Relaxed structures: Fm-3m Al(110) on P21/c Pd7Se2(001)

8 cells of Al(110) on 3 of Pd7Se2(001), with [1-10] along [100]; the film is strained by +1.1% and −1.0% in the plane and +0.1% along its normal. The learned potential PET-MAD placed the film on the substrate, for up to three pairs of terminations. DFT then relaxed up to 6 Å on each side of the interface, with the rest of the substrate held and the rest of the film rigid, and the same atoms of each slab alone.

The interface (Al72Pd63Se18), relaxed in r2SCAN+rVV10:
153
Lattice="0 5.5676 0 -16.0924 0 0 0 0 40.32" pbc="T T F"
Se -11.75 0.734 7.076
Se -6.386 0.734 7.076
Se -1.021 0.734 7.076
Pd -16.052 2.848 7.792
Pd -10.688 2.848 7.792
Pd -5.324 2.848 7.792
Pd -13.367 2.048 8.271
Pd -8.003 2.048 8.271
Pd -2.639 2.048 8.271
Pd -15.267 0.006 8.453
Pd -9.903 0.006 8.453
Pd -4.539 0.006 8.453
Pd -12.539 4.781 8.938
Pd -7.175 4.781 8.938
Pd -1.811 4.781 8.938
Se -14.569 3.588 9.763
Se -9.205 3.588 9.763
Se -3.841 3.588 9.763
Pd -11.275 1.934 10.225
Pd -5.91 1.934 10.225
Pd -0.546 1.934 10.225
Pd -13.956 0.941 10.722
Pd -8.592 0.941 10.722
Pd -3.228 0.941 10.722
Pd -10.795 4.821 11.228
Pd -5.431 4.821 11.228
Pd -0.067 4.821 11.228
Pd -13.127 3.422 11.823
Pd -7.763 3.422 11.823
Pd -2.398 3.422 11.823
Se -12.187 0.992 12.412
Se -6.823 0.992 12.412
Se -1.459 0.992 12.412
Pd -15.561 2.441 12.672
Pd -10.197 2.441 12.672
Pd -4.833 2.441 12.672
Pd -14.253 5.489 13.224
Pd -8.889 5.489 13.224
Pd -3.524 5.489 13.224
Pd -11.57 4.734 14.025
Pd -6.206 4.734 14.025
Pd -0.842 4.734 14.025
Pd -12.879 2.215 14.577
Pd -7.515 2.215 14.577
Pd -2.151 2.215 14.577
Se -14.869 3.664 14.836
Se -9.505 3.664 14.836
Se -4.141 3.664 14.836
Pd -10.287 1.311 15.308
Pd -4.968 1.348 15.348
Pd -15.705 1.279 15.379
Pd -13.473 5.263 15.958
Pd -2.681 5.334 16.041
Pd -8.216 5.175 16.131
Pd -0.386 3.815 16.623
Pd -5.816 3.783 16.714
Pd -11.112 3.777 16.786
Se -11.999 1.261 17.044
Se -6.435 0.774 17.205
Pd -8.353 2.393 17.208
Pd -3.098 2.712 17.232
Se -1.123 1.315 17.287
Pd -13.905 2.725 17.327
Pd -4.211 0.324 18.32
Pd -10.095 0.317 18.412
Pd -13.05 5.161 18.692
Pd -1.686 4.965 18.75
Se -9.665 3.533 18.946
Se -4.748 3.354 18.978
Se -15.341 3.993 18.972
Pd -15.455 1.296 19.219
Pd -7.511 0.769 19.479
Pd -11.799 2.379 19.493
Pd -7.28 3.541 19.527
Al -11.413 5.202 20.517
Al -3.371 5.176 20.574
Pd -5.196 1.356 20.819
Pd -13.566 0.944 21.113
Pd -1.371 0.976 21.088
Pd -9.619 1.347 21.116
Pd -13.559 3.78 21.139
Pd -1.338 3.735 21.163
Pd -5.484 4.216 21.476
Al -7.924 5.019 21.539
Al -7.356 2.299 21.786
Al -15.494 2.294 21.946
Al -11.688 2.338 22.032
Al -3.342 2.438 21.96
Al -15.519 5.125 22.031
Al -5.444 0.552 23.222
Al -9.488 3.415 23.284
Al -9.601 0.596 23.427
Al -1.499 0.739 23.511
Al -13.492 0.766 23.552
Al -13.562 3.598 23.587
Al -1.417 3.564 23.591
Al -5.455 3.343 23.663
Al -7.535 2.042 24.724
Al -3.444 2.095 24.824
Al -15.537 2.163 24.845
Al -11.507 2.151 24.83
Al -7.519 4.873 24.775
Al -11.506 4.901 24.852
Al -3.455 4.903 24.885
Al -15.544 4.979 24.893
Al -9.495 0.735 26.246
Al -5.515 0.722 26.186
Al -9.492 3.508 26.208
Al -13.516 0.763 26.296
Al -1.456 0.758 26.298
Al -13.529 3.54 26.312
Al -5.495 3.508 26.31
Al -1.455 3.536 26.314
Al -15.542 2.147 27.666
Al -11.518 2.147 27.666
Al -7.495 2.147 27.666
Al -3.472 2.147 27.666
Al -15.542 4.93 27.666
Al -11.518 4.93 27.666
Al -7.495 4.93 27.666
Al -3.472 4.93 27.666
Al -13.531 0.751 29.105
Al -9.508 0.751 29.105
Al -5.485 0.751 29.105
Al -1.462 0.751 29.105
Al -13.531 3.535 29.105
Al -9.508 3.535 29.105
Al -5.485 3.535 29.105
Al -1.462 3.535 29.105
Al -15.542 2.142 30.473
Al -11.519 2.142 30.473
Al -7.496 2.142 30.473
Al -3.473 2.142 30.473
Al -15.542 4.925 30.473
Al -11.519 4.925 30.473
Al -7.496 4.925 30.473
Al -3.473 4.925 30.473
Al -13.53 0.743 31.942
Al -9.507 0.743 31.942
Al -5.484 0.743 31.942
Al -1.461 0.743 31.942
Al -13.53 3.527 31.942
Al -9.507 3.527 31.942
Al -5.484 3.527 31.942
Al -1.461 3.527 31.942
Al -15.542 2.133 33.254
Al -11.519 2.133 33.254
Al -7.496 2.133 33.254
Al -3.473 2.133 33.254
Al -15.542 4.916 33.254
Al -11.519 4.916 33.254
Al -7.496 4.916 33.254
Al -3.473 4.916 33.254

The strained slab of Fm-3m Al(110) alone (Al72), relaxed in r2SCAN+rVV10:
72
Lattice="0 5.5676 0 -16.0924 0 0 0 0 25.6" pbc="T T F"
Al -15.557 2.139 7.178
Al -11.534 2.139 7.177
Al -7.511 2.139 7.178
Al -3.488 2.139 7.178
Al -15.557 4.923 7.177
Al -11.534 4.923 7.178
Al -7.511 4.923 7.178
Al -3.488 4.923 7.178
Al -13.545 0.748 8.506
Al -9.522 0.748 8.506
Al -5.499 0.748 8.506
Al -1.476 0.748 8.506
Al -13.545 3.532 8.506
Al -9.522 3.532 8.506
Al -5.499 3.532 8.506
Al -1.476 3.532 8.507
Al -15.557 2.142 9.955
Al -11.534 2.142 9.955
Al -7.51 2.142 9.955
Al -3.487 2.142 9.955
Al -15.557 4.925 9.955
Al -11.534 4.925 9.955
Al -7.51 4.925 9.955
Al -3.487 4.925 9.955
Al -13.545 0.752 11.343
Al -9.522 0.752 11.343
Al -5.499 0.752 11.343
Al -1.476 0.752 11.343
Al -13.545 3.536 11.343
Al -9.522 3.536 11.343
Al -5.499 3.536 11.343
Al -1.476 3.536 11.343
Al -15.556 2.148 12.794
Al -11.533 2.148 12.794
Al -7.51 2.148 12.794
Al -3.487 2.148 12.794
Al -15.556 4.932 12.794
Al -11.533 4.932 12.794
Al -7.51 4.932 12.794
Al -3.487 4.932 12.794
Al -13.546 0.753 14.232
Al -9.523 0.753 14.232
Al -5.5 0.753 14.232
Al -1.477 0.753 14.232
Al -13.546 3.537 14.232
Al -9.523 3.537 14.232
Al -5.5 3.537 14.232
Al -1.477 3.537 14.232
Al -15.556 2.143 15.601
Al -11.533 2.143 15.601
Al -7.51 2.143 15.601
Al -3.487 2.143 15.601
Al -15.556 4.927 15.601
Al -11.533 4.927 15.601
Al -7.51 4.927 15.601
Al -3.487 4.927 15.601
Al -13.545 0.745 17.07
Al -9.522 0.745 17.07
Al -5.499 0.745 17.07
Al -1.476 0.745 17.07
Al -13.545 3.528 17.07
Al -9.522 3.528 17.07
Al -5.499 3.528 17.07
Al -1.476 3.528 17.07
Al -15.556 2.134 18.382
Al -11.533 2.134 18.382
Al -7.51 2.134 18.382
Al -3.487 2.134 18.382
Al -15.556 4.918 18.382
Al -11.533 4.918 18.382
Al -7.51 4.918 18.382
Al -3.487 4.918 18.382

The interface (Al72Pd63Se18), relaxed in r2SCAN+rVV10:
153
Lattice="0 5.5676 0 -16.0924 0 0 0 0 40.32" pbc="T T F"
Se -11.654 0.881 7.22
Se -6.29 0.881 7.22
Se -0.926 0.881 7.22
Pd -13.211 4.628 7.442
Pd -7.847 4.628 7.442
Pd -2.483 4.628 7.442
Pd -10.841 3.014 8.173
Pd -5.477 3.014 8.173
Pd -0.112 3.014 8.173
Pd -13.448 1.944 8.526
Pd -8.084 1.944 8.526
Pd -2.72 1.944 8.526
Pd -15.498 0.015 8.907
Pd -10.134 0.015 8.907
Pd -4.77 0.015 8.907
Pd -12.63 4.618 9.95
Pd -7.266 4.618 9.95
Pd -1.901 4.618 9.95
Se -14.699 3.397 10.159
Se -9.335 3.397 10.159
Se -3.971 3.397 10.159
Pd -11.39 1.877 10.615
Pd -6.026 1.877 10.615
Pd -0.662 1.877 10.615
Pd -14.049 1.083 11.143
Pd -8.685 1.083 11.143
Pd -3.321 1.083 11.143
Pd -16.027 4.825 11.736
Pd -10.663 4.825 11.736
Pd -5.299 4.825 11.736
Pd -12.977 3.37 12.423
Pd -7.613 3.37 12.423
Pd -2.249 3.37 12.423
Se -12.187 0.992 12.872
Se -6.823 0.992 12.872
Se -1.459 0.992 12.872
Pd -15.561 2.441 13.132
Pd -10.197 2.441 13.132
Pd -4.833 2.441 13.132
Pd -14.253 5.489 13.684
Pd -8.889 5.489 13.684
Pd -3.524 5.489 13.684
Pd -11.57 4.734 14.485
Pd -6.206 4.734 14.485
Pd -0.842 4.734 14.485
Pd -12.879 2.215 15.037
Pd -7.515 2.215 15.037
Pd -2.151 2.215 15.037
Se -4.196 3.545 15.229
Se -14.856 3.615 15.153
Se -9.426 3.719 15.276
Pd -10.321 1.389 15.644
Pd -5.029 1.292 15.894
Pd -15.658 1.431 15.993
Pd -13.459 5.141 16.55
Pd -2.843 5.101 16.468
Pd -8.182 5.435 16.55
Pd -5.781 4.194 17.133
Pd -0.062 4.314 17.097
Pd -11.043 3.591 17.175
Se -11.435 0.552 17.546
Pd -8.234 2.701 17.492
Se -1.347 0.982 17.668
Pd -13.501 2.123 17.843
Se -6.479 1.013 17.901
Pd -2.114 3.157 18.479
Se -4.458 3.285 18.938
Se -13.685 4.312 18.895
Pd -3.385 0.038 19.236
Pd -15.58 0.341 19.318
Pd -15.641 3.044 19.498
Pd -7.604 5.04 19.466
Se -9.167 3.096 19.648
Pd -11.42 1.867 19.694
Pd -11.188 4.595 19.899
Pd -5.502 1.524 20.776
Pd -1.548 1.651 20.883
Pd -13.766 1.714 20.996
Pd -5.433 4.274 21.019
Pd -1.5 4.438 20.957
Pd -9.408 0.832 21.245
Al -7.566 2.903 21.657
Al -3.497 0.235 21.787
Al -15.626 0.251 21.82
Al -3.451 2.982 21.84
Al -7.25 0.125 21.936
Al -11.825 0.356 21.857
Al -15.659 3.073 21.95
Al -11.771 3.17 21.854
Al -9.557 4.62 23.142
Al -5.499 1.678 23.33
Al -13.682 4.481 23.334
Al -1.523 1.64 23.384
Al -13.655 1.702 23.43
Al -9.637 1.895 23.379
Al -1.55 4.446 23.422
Al -5.46 4.417 23.48
Al -15.64 0.281 24.74
Al -11.609 0.325 24.7
Al -7.518 0.3 24.717
Al -3.531 0.275 24.72
Al -3.505 3.029 24.743
Al -11.63 3.138 24.694
Al -7.544 3.086 24.66
Al -15.652 3.062 24.759
Al -9.566 4.486 26.05
Al -9.578 1.706 26.108
Al -13.607 4.474 26.14
Al -13.602 1.689 26.167
Al -5.549 1.67 26.161
Al -1.531 1.664 26.179
Al -5.548 4.456 26.195
Al -1.542 4.454 26.189
Al -15.611 0.281 27.551
Al -11.588 0.281 27.551
Al -7.565 0.281 27.551
Al -3.542 0.281 27.551
Al -15.611 3.065 27.551
Al -11.588 3.065 27.551
Al -7.565 3.065 27.551
Al -3.542 3.065 27.551
Al -13.601 1.67 28.99
Al -9.578 1.67 28.99
Al -5.555 1.67 28.99
Al -1.532 1.67 28.99
Al -13.601 4.454 28.99
Al -9.578 4.454 28.99
Al -5.555 4.454 28.99
Al -1.532 4.454 28.99
Al -15.612 0.276 30.359
Al -11.589 0.276 30.359
Al -7.566 0.276 30.359
Al -3.542 0.276 30.359
Al -15.612 3.06 30.359
Al -11.589 3.06 30.359
Al -7.566 3.06 30.359
Al -3.542 3.06 30.359
Al -13.6 1.662 31.828
Al -9.577 1.662 31.828
Al -5.554 1.662 31.828
Al -1.531 1.662 31.828
Al -13.6 4.445 31.828
Al -9.577 4.445 31.828
Al -5.554 4.445 31.828
Al -1.531 4.445 31.828
Al -15.612 0.267 33.14
Al -11.589 0.267 33.14
Al -7.566 0.267 33.14
Al -3.542 0.267 33.14
Al -15.612 3.051 33.14
Al -11.589 3.051 33.14
Al -7.566 3.051 33.14
Al -3.542 3.051 33.14
